Relaxed structures from a DFT study of the aqueous equilibrium [MoO(OH)3(H2O)] + NH3 ⇌ [MoO(NH3)(OH)3(H2O)]

They can include metastable forms and fragments. Learned potentials proposed many of the starting structures.

A dissolved species (6 H, 1 Mo, 1 N and 4 O atoms, doublet), relaxed in B3LYP-D4 in a continuum of water:
12
pbc="F F F"
Mo -0.213 -0.112 -0.703
N 1.129 0.1 1.06
H 1.836 -0.641 1.108
H 1.634 0.992 1.062
H 0.602 0.059 1.939
O 0.957 0.022 -1.918
O -0.95 1.593 -0.1
O -1.932 -0.379 -1.594
O -0.474 -1.928 -0.041
H -0.388 2.161 0.451
H -2.41 0.441 -1.801
H 0.209 -2.307 0.535

A dissolved species (8 H, 1 Mo, 1 N and 5 O atoms, doublet), relaxed in B3LYP-D4 in a continuum of water:
15
pbc="F F F"
Mo -0.055 0.538 0.724
N 1.498 0.308 -0.868
H 1.11 -0.027 -1.754
H 2.219 -0.365 -0.59
H 1.975 1.192 -1.069
O 0.718 1.852 1.461
O -1.267 1.371 -0.6
O 0.786 -1.041 1.556
O -1.647 0.164 1.798
O -0.86 -1.377 -0.641
H 0.239 -1.497 2.216
H -2.445 0.626 1.491
H -0.9 1.575 -1.475
H -0.264 -2.141 -0.689
H -1.106 -1.178 -1.559

A dissolved species (8 H, 1 Mo, 1 N and 5 O atoms, doublet), relaxed in B3LYP-D4 in a continuum of water:
15
pbc="F F F"
Mo 0.753 -0.502 0.03
N -1.291 -0.79 0.884
H -1.925 -1.214 0.199
H -1.28 -1.408 1.702
H -1.726 0.087 1.184
O -0.026 -1.189 -1.649
O 1.077 0.945 1.342
O 1.404 -1.879 0.769
O -0.567 1.408 -0.854
O 2.192 0.278 -1.043
H 2.714 0.95 -0.574
H 0.482 -0.989 -2.451
H 0.415 1.069 2.039
H -1.351 1.178 -1.377
H -0.87 2.056 -0.199

A dissolved species (8 H, 1 Mo, 1 N and 5 O atoms, doublet), relaxed in B3LYP-D4 in a continuum of water:
15
pbc="F F F"
Mo -0.052 0.53 0.783
N 1.443 0.091 -0.824
H 1.157 -0.685 -1.427
H 2.358 -0.159 -0.434
H 1.599 0.898 -1.437
O 0.936 1.7 1.503
O -1.11 1.545 -0.545
O 0.479 -1.155 1.67
O -1.675 0.442 1.873
O -1.169 -1.222 -0.561
H 1.238 -1.64 1.309
H -2.385 1.037 1.582
H -0.707 1.7 -1.413
H -0.733 -2.088 -0.598
H -1.379 -0.994 -1.48

A dissolved species with 12 outer waters (32 H, 1 Mo, 1 N and 17 O atoms, doublet), relaxed in B3LYP-D4 in a continuum of water:
51
pbc="F F F"
Mo 0.634 1.15 -0.073
N 2.297 1.241 -1.525
H 2.009 1.623 -2.434
H 2.682 0.31 -1.7
H 3.07 1.822 -1.162
O 1.195 2.433 0.868
O -0.524 2.008 -1.415
O 1.645 -0.309 0.92
O -1.029 0.516 0.806
O 0.382 -0.74 -1.48
H 1.679 -1.164 0.467
H -1.853 0.804 0.366
H -0.162 2.14 -2.321
H -0.274 -1.423 -1.193
H 0.149 -0.568 -2.422
O -1.856 -1.899 1.707
H -1.471 -1.025 1.435
H -1.161 -2.334 2.259
O 4.133 0.529 1.594
H 4.743 -0.213 1.467
H 3.24 0.177 1.334
O -1.545 -2.59 -0.885
H -1.331 -3.525 -1.019
H -1.719 -2.48 0.087
O 4.519 2.636 -0.118
H 5.378 2.54 -0.556
H 4.468 1.877 0.515
O -3.19 -0.844 3.902
H -4.076 -0.534 3.662
H -2.842 -1.283 3.089
O -1.166 1.095 3.513
H -1.128 0.997 2.532
H -1.908 0.503 3.768
O 1.138 -0.497 3.591
H 1.359 -0.425 2.628
H 0.341 0.075 3.686
O -3.035 1.27 -1.159
H -2.14 1.664 -1.37
H -3.668 2.003 -1.186
O -2.917 -0.986 -2.741
H -3.068 -0.167 -2.213
H -2.531 -1.617 -2.095
O -0.614 -0.404 -4.037
H -0.421 -1.097 -4.687
H -1.517 -0.613 -3.669
O 0.569 2.05 -3.963
H 0.111 1.197 -4.157
H 0.227 2.687 -4.607
O 0.016 -2.962 3.418
H 0.675 -3.553 3.025
H 0.487 -2.095 3.547

A dissolved species with 12 outer waters (32 H, 1 Mo, 1 N and 17 O atoms, doublet), relaxed in B3LYP-D4 in a continuum of water:
51
pbc="F F F"
Mo -0.411 0.544 0.518
N 1.503 0.589 -0.639
H 1.346 0.412 -1.634
H 2.141 -0.137 -0.304
H 2.007 1.477 -0.57
O -0.014 1.969 1.373
O -1.336 1.263 -1.075
O 0.443 -0.803 1.686
O -2.154 -0.043 1.192
O -0.435 -1.334 -0.914
H 0.016 -1.66 1.901
H -2.959 0.385 0.814
H -0.771 1.736 -1.728
H 0.134 -2.103 -0.667
H -1.311 -1.712 -1.16
O 0.743 4.148 -0.265
H 0.393 3.508 0.392
H 0.417 5.019 0.006
O -2.9 -2.453 -1.453
H -3.063 -2.645 -0.495
H -2.909 -3.306 -1.911
O -4.597 0.893 0.199
H -4.705 1.856 0.207
H -4.34 0.672 -0.733
O 2.864 2.119 2.122
H 3.149 2.524 1.272
H 1.892 2.096 2.046
O 3.345 3.271 -0.372
H 4.035 3.947 -0.439
H 2.49 3.76 -0.38
O -0.437 -3.461 2.063
H 0.086 -3.604 1.245
H -1.358 -3.293 1.764
O -3.515 0.178 -2.201
H -2.674 0.582 -1.853
H -3.39 -0.782 -2.05
O 3.061 -0.683 2.156
H 3.177 0.294 2.119
H 2.077 -0.784 2.031
O 0.228 2.924 -2.702
H 1.07 2.542 -2.993
H 0.451 3.443 -1.896
O 1.174 -3.439 -0.24
H 2.092 -3.07 -0.138
H 1.246 -4.157 -0.886
O 3.639 -2.33 0.093
H 3.886 -1.808 -0.686
H 3.518 -1.666 0.823
O -2.944 -2.582 1.247
H -3.73 -2.678 1.804
H -2.672 -1.62 1.31

A dissolved species with 12 outer waters (30 H, 1 Mo, 1 N and 16 O atoms, doublet), relaxed in B3LYP-D4 in a continuum of water:
48
pbc="F F F"
Mo 0.163 -0.008 -1.573
N 0.826 0.479 0.454
H 1.758 0.075 0.643
H 0.903 1.485 0.619
H 0.159 0.118 1.15
O 1.555 -0.057 -2.523
O -0.562 1.834 -1.536
O -1.413 -0.43 -2.667
O -0.148 -1.782 -0.8
H 0.082 2.531 -1.238
H -1.755 0.345 -3.162
H 0.396 -2.066 -0.03
O -2.451 -2.226 0.492
H -3.162 -1.97 -0.138
H -1.625 -2.086 -0.046
O 3.247 -2.81 -0.298
H 3.929 -3.458 -0.065
H 2.503 -2.982 0.323
O 1.238 3.694 -0.673
H 0.904 3.774 0.25
H 2.08 3.184 -0.616
O 3.673 -0.253 0.543
H 4.158 -0.299 1.38
H 3.624 -1.185 0.209
O -1.204 -4.239 1.899
H -1.502 -4.266 2.821
H -1.819 -3.615 1.447
O -1.607 -0.199 2.106
H -2.011 -0.95 1.601
H -1.902 -0.306 3.023
O -2.104 2.192 0.779
H -1.995 1.343 1.267
H -1.665 2.034 -0.088
O -2.163 2.185 -3.651
H -3.051 2.419 -3.344
H -1.589 2.238 -2.843
O -0.065 3.743 1.789
H -0.826 3.182 1.49
H 0.37 3.226 2.483
O -3.857 -1.27 -1.695
H -2.979 -0.97 -2.04
H -4.356 -0.453 -1.543
O 3.587 2.209 -0.736
H 4.382 2.685 -0.451
H 3.647 1.328 -0.3
O 1.105 -2.844 1.445
H 1.208 -2.191 2.153
H 0.312 -3.386 1.69

A dissolved species with 12 outer waters (30 H, 1 Mo, 1 N and 16 O atoms, doublet), relaxed in B3LYP-D4 in a continuum of water:
48
pbc="F F F"
Mo 0.974 0.161 -0.965
N 2.29 -0.267 0.747
H 3.112 -0.814 0.478
H 2.61 0.594 1.208
H 1.777 -0.82 1.455
O 2.059 0.833 -2.086
O 0.243 1.508 0.255
O -0.798 0.147 -1.794
O 0.891 -1.771 -1.127
H 0.898 1.898 0.884
H -1.257 1.024 -1.833
H 1.4 -2.376 -0.529
O -0.903 -3.536 -2.119
H -1.718 -3.096 -1.802
H -0.21 -2.876 -1.859
O 2.247 2.51 1.855
H 2.63 3.246 1.31
H 2.015 2.904 2.709
O -1.943 -1.491 1.753
H -1.997 -0.512 1.844
H -2.188 -1.643 0.81
O 2.159 3.683 -2.212
H 1.234 3.971 -2.262
H 2.113 2.705 -2.213
O 0.619 -2.01 2.459
H 0.611 -2.151 3.417
H -0.329 -1.852 2.199
O 0.033 -5.443 -0.388
H -0.651 -5.666 0.261
H -0.4 -4.801 -1.009
O -2.131 2.555 -1.993
H -2.603 2.604 -2.837
H -2.839 2.495 -1.303
O -2.615 -1.652 -0.944
H -1.985 -0.96 -1.287
H -3.503 -1.33 -1.158
O -1.982 1.277 1.701
H -1.827 1.764 2.525
H -1.148 1.387 1.161
O -3.912 2.317 0.078
H -3.273 1.922 0.723
H -4.578 1.629 -0.073
O 3.21 4.441 0.207
H 4.175 4.429 0.11
H 2.859 4.186 -0.683
O 1.904 -3.627 0.622
H 1.455 -3.17 1.369
H 1.272 -4.327 0.337
